Relaxed surfaces of Zr8Mo4CaSn3B20 (P-3m1)

Miller indices refer to the conventional cell with roughly a = 6.3 Å, c = 25.5 Å. A slab's termination, or an adsorbate's site, needn't be the most stable one. Unless it was free, the lattice is the bulk crystal's, which may come from another functional.

A (0001) slab (40 B, 2 Ca, 8 Mo, 6 Sn and 16 Zr atoms), relaxed in RPBE:
72
Lattice="6.346 0 0 -3.173 5.4958 0 0 0 38.9265" pbc="T T F"
Ca 3.173 1.832 7.899
Sn 0 1.81 8.524
Sn -1.605 4.591 8.524
Sn 1.605 4.591 8.524
Mo 0 0 10.901
Mo -1.558 2.764 10.878
Mo 1.558 2.764 10.878
Mo 0 5.463 10.878
B 1.589 0.918 12.299
B 4.757 0.918 12.299
B 0 1.836 12.315
B 3.173 1.832 12.268
B 0 3.664 12.316
B 3.173 3.661 12.299
B -1.583 4.578 12.315
B 1.583 4.578 12.315
Zr 0 0 14.1
Zr 3.173 0.002 14.095
Zr 1.589 2.747 14.095
Zr 4.757 2.747 14.095
B 1.586 0.916 15.89
B 4.76 0.916 15.89
B 0 1.832 15.888
B 3.173 1.832 15.888
B 0 3.664 15.889
B 3.173 3.664 15.89
B -1.586 4.58 15.888
B 1.586 4.58 15.888
Zr 0 0 17.681
Zr 3.173 0 17.68
Zr -1.587 2.748 17.68
Zr 1.587 2.748 17.68
B 1.586 0.916 19.464
B 4.76 0.916 19.464
B 0 1.832 19.463
B 3.173 1.832 19.463
B 0 3.664 19.464
B 3.173 3.664 19.464
B -1.587 4.58 19.463
B 1.587 4.58 19.463
Zr 0 0 21.245
Zr 3.173 0 21.246
Zr -1.586 2.748 21.246
Zr 1.586 2.748 21.246
B 1.587 0.916 23.038
B 4.759 0.916 23.038
B 0 1.832 23.036
B 3.173 1.832 23.037
B 0 3.664 23.039
B 3.173 3.664 23.038
B -1.587 4.58 23.036
B 1.587 4.58 23.036
Zr 0 0 24.826
Zr -1.584 2.749 24.832
Zr 1.584 2.749 24.832
Zr 0 5.493 24.832
B 1.59 0.918 26.611
B 4.756 0.918 26.611
B 0 1.835 26.627
B 3.173 1.832 26.61
B 3.173 3.66 26.611
B -1.584 4.578 26.627
B 1.584 4.578 26.627
B 0 3.664 26.659
Mo 0 0 28.026
Mo 3.173 0.033 28.048
Mo 1.615 2.732 28.048
Mo 4.731 2.732 28.048
Sn 1.568 0.905 30.403
Sn 4.778 0.905 30.403
Sn 3.173 3.686 30.403
Ca 0 3.664 31.028

A (0001) slab with H added as an adsorbate (40 B, 2 Ca, 1 H, 8 Mo, 6 Sn and 16 Zr atoms), relaxed in RPBE with the first 64 atoms held:
73
Lattice="6.346 0 0 -3.173 5.4958 0 0 0 38.9265" pbc="T T F"
Ca 3.173 1.832 6.649
Sn 0 1.81 7.274
Sn -1.605 4.591 7.274
Sn 1.605 4.591 7.274
Mo -1.558 2.764 9.628
Mo 1.558 2.764 9.628
Mo 0 5.463 9.628
Mo 0 0 9.651
B 1.589 0.918 11.049
B 4.757 0.918 11.049
B 3.173 1.832 11.018
B 3.173 3.661 11.049
B 0 1.836 11.065
B 0 3.664 11.066
B -1.583 4.578 11.065
B 1.583 4.578 11.065
Zr 3.173 0.002 12.845
Zr 1.589 2.747 12.845
Zr 4.757 2.747 12.845
Zr 0 0 12.85
B 1.586 0.916 14.64
B 4.76 0.916 14.64
B 0 1.832 14.638
B 3.173 1.832 14.638
B 0 3.664 14.639
B 3.173 3.664 14.64
B -1.586 4.58 14.638
B 1.586 4.58 14.638
Zr 0 0 16.431
Zr 3.173 0 16.43
Zr -1.587 2.748 16.43
Zr 1.587 2.748 16.43
B 1.586 0.916 18.214
B 4.76 0.916 18.214
B 0 1.832 18.213
B 3.173 1.832 18.213
B 0 3.664 18.214
B 3.173 3.664 18.214
B -1.587 4.58 18.213
B 1.587 4.58 18.213
Zr 0 0 19.995
Zr 3.173 0 19.996
Zr -1.586 2.748 19.996
Zr 1.586 2.748 19.996
B 1.587 0.916 21.788
B 4.759 0.916 21.788
B 0 1.832 21.786
B 3.173 1.832 21.787
B 0 3.664 21.789
B 3.173 3.664 21.788
B -1.587 4.58 21.786
B 1.587 4.58 21.786
Zr 0 0 23.576
Zr -1.584 2.749 23.582
Zr 1.584 2.749 23.582
Zr 0 5.493 23.582
B 1.59 0.918 25.361
B 4.756 0.918 25.361
B 0 1.835 25.377
B 3.173 1.832 25.36
B 0 3.664 25.409
B 3.173 3.66 25.361
B -1.584 4.578 25.377
B 1.584 4.578 25.377
Mo 0 0.005 26.797
Mo 3.173 0.009 26.773
Mo 1.606 2.74 26.805
Mo 4.74 2.74 26.805
Sn 1.598 0.906 29.098
Sn 4.748 0.906 29.098
Sn 3.173 3.683 29.177
Ca 0 3.672 29.776
H 0 1.484 30.293

A (0001) slab with CO added as an adsorbate (40 B, 1 C, 2 Ca, 8 Mo, 1 O, 6 Sn and 16 Zr atoms), relaxed in RPBE with the first 64 atoms held:
74
Lattice="6.346 0 0 -3.173 5.4958 0 0 0 38.9265" pbc="T T F"
Ca 3.173 1.832 6.649
Sn 0 1.81 7.274
Sn -1.605 4.591 7.274
Sn 1.605 4.591 7.274
Mo -1.558 2.764 9.628
Mo 1.558 2.764 9.628
Mo 0 5.463 9.628
Mo 0 0 9.651
B 1.589 0.918 11.049
B 4.757 0.918 11.049
B 3.173 1.832 11.018
B 3.173 3.661 11.049
B 0 1.836 11.065
B 0 3.664 11.066
B -1.583 4.578 11.065
B 1.583 4.578 11.065
Zr 3.173 0.002 12.845
Zr 1.589 2.747 12.845
Zr 4.757 2.747 12.845
Zr 0 0 12.85
B 1.586 0.916 14.64
B 4.76 0.916 14.64
B 0 1.832 14.638
B 3.173 1.832 14.638
B 0 3.664 14.639
B 3.173 3.664 14.64
B -1.586 4.58 14.638
B 1.586 4.58 14.638
Zr 0 0 16.431
Zr 3.173 0 16.43
Zr -1.587 2.748 16.43
Zr 1.587 2.748 16.43
B 1.586 0.916 18.214
B 4.76 0.916 18.214
B 0 1.832 18.213
B 3.173 1.832 18.213
B 0 3.664 18.214
B 3.173 3.664 18.214
B -1.587 4.58 18.213
B 1.587 4.58 18.213
Zr 0 0 19.995
Zr 3.173 0 19.996
Zr -1.586 2.748 19.996
Zr 1.586 2.748 19.996
B 1.587 0.916 21.788
B 4.759 0.916 21.788
B 0 1.832 21.786
B 3.173 1.832 21.787
B 0 3.664 21.789
B 3.173 3.664 21.788
B -1.587 4.58 21.786
B 1.587 4.58 21.786
Zr 0 0 23.576
Zr -1.584 2.749 23.582
Zr 1.584 2.749 23.582
Zr 0 5.493 23.582
B 1.59 0.918 25.361
B 4.756 0.918 25.361
B 0 1.835 25.377
B 3.173 1.832 25.36
B 0 3.664 25.409
B 3.173 3.66 25.361
B -1.584 4.578 25.377
B 1.584 4.578 25.377
Mo 3.174 0.034 26.801
Mo 6.344 0.001 26.771
Mo 1.616 2.731 26.799
Mo 4.731 2.73 26.801
Sn 1.567 0.912 29.137
Sn 4.772 0.909 29.145
Sn 3.166 3.682 29.137
Ca -0.022 3.677 29.871
C -1.165 4.336 32.157
O -1.727 4.661 33.101

A (0001) slab with CO added as an adsorbate (40 B, 1 C, 2 Ca, 8 Mo, 1 O, 6 Sn and 16 Zr atoms), relaxed in RPBE with the first 64 atoms held:
74
Lattice="6.346 0 0 -3.173 5.4958 0 0 0 38.9265" pbc="T T F"
Ca 3.173 1.832 6.649
Sn 0 1.81 7.274
Sn -1.605 4.591 7.274
Sn 1.605 4.591 7.274
Mo -1.558 2.764 9.628
Mo 1.558 2.764 9.628
Mo 0 5.463 9.628
Mo 0 0 9.651
B 1.589 0.918 11.049
B 4.757 0.918 11.049
B 3.173 1.832 11.018
B 3.173 3.661 11.049
B 0 1.836 11.065
B 0 3.664 11.066
B -1.583 4.578 11.065
B 1.583 4.578 11.065
Zr 3.173 0.002 12.845
Zr 1.589 2.747 12.845
Zr 4.757 2.747 12.845
Zr 0 0 12.85
B 1.586 0.916 14.64
B 4.76 0.916 14.64
B 0 1.832 14.638
B 3.173 1.832 14.638
B 0 3.664 14.639
B 3.173 3.664 14.64
B -1.586 4.58 14.638
B 1.586 4.58 14.638
Zr 0 0 16.431
Zr 3.173 0 16.43
Zr -1.587 2.748 16.43
Zr 1.587 2.748 16.43
B 1.586 0.916 18.214
B 4.76 0.916 18.214
B 0 1.832 18.213
B 3.173 1.832 18.213
B 0 3.664 18.214
B 3.173 3.664 18.214
B -1.587 4.58 18.213
B 1.587 4.58 18.213
Zr 0 0 19.995
Zr 3.173 0 19.996
Zr -1.586 2.748 19.996
Zr 1.586 2.748 19.996
B 1.587 0.916 21.788
B 4.759 0.916 21.788
B 0 1.832 21.786
B 3.173 1.832 21.787
B 0 3.664 21.789
B 3.173 3.664 21.788
B -1.587 4.58 21.786
B 1.587 4.58 21.786
Zr 0 0 23.576
Zr -1.584 2.749 23.582
Zr 1.584 2.749 23.582
Zr 0 5.493 23.582
B 1.59 0.918 25.361
B 4.756 0.918 25.361
B 0 1.835 25.377
B 3.173 1.832 25.36
B 0 3.664 25.409
B 3.173 3.66 25.361
B -1.584 4.578 25.377
B 1.584 4.578 25.377
Mo 0 0 26.772
Mo 3.173 0.034 26.8
Mo 1.616 2.731 26.8
Mo 4.73 2.731 26.8
Sn 1.571 0.907 29.144
Sn 4.775 0.907 29.144
Sn 3.173 3.682 29.144
Ca 0 3.664 29.804
O -0.006 3.593 32.648
C -0.012 3.536 33.789
